Relaxed surfaces of SbLiS2 (C2/m)

Miller indices refer to the conventional cell with roughly a = 15.4 Å, b = 3.9 Å, c = 6.0 Å, beta = 97.4°. A slab's termination, or an adsorbate's site, needn't be the most stable one. Unless it was free, the lattice is the bulk crystal's, which may come from another functional.

A (001) slab (6 Li, 12 S and 6 Sb atoms), relaxed in r2SCAN+D4:
24
Lattice="3.8788 0 0 1.9394 7.7745 0 0 0 29.5218" pbc="T T F"
S 3.88 1.32 7.201
Sb 1.941 2.963 7.415
S 3.879 5.412 7.977
Li 1.94 6.862 8.166
S 1.94 2.932 9.851
Sb 3.88 5.172 10.367
Li 3.879 1.584 10.47
S 1.94 6.887 10.694
S 3.879 1.938 13.006
Sb 1.939 3.608 13.284
Li 1.94 7.263 13.253
S 3.879 5.919 13.823
S 1.939 3.478 15.699
Sb 3.879 5.789 16.237
Li 3.879 2.135 16.269
S 1.939 7.459 16.516
S 3.879 2.511 18.828
Li 3.878 0.039 19.052
Sb 1.939 4.226 19.155
S 3.878 6.466 19.671
Li 3.878 2.535 21.356
S 1.939 3.985 21.545
Sb 3.878 6.435 22.107
S 3.877 0.303 22.321
